Relaxed crystal structures

GdInO3 (P63cm), relaxed in r2SCANh:
{"group": "P6_3cm", "cell": {"a": 6.345, "c": 12.323}, "sites": [["Gd", "2a", 0, 0, 0], ["Gd", "4b", "1/3", "2/3", 0.0365], ["In", "6c", 0.3335, 0, 0.271], ["O", "2a", 0, 0, 0.2996], ["O", "4b", "1/3", "2/3", 0.246], ["O", "6c", 0.3067, 0, 0.1015], ["O", "6c", 0.3607, 0, 0.439]]}
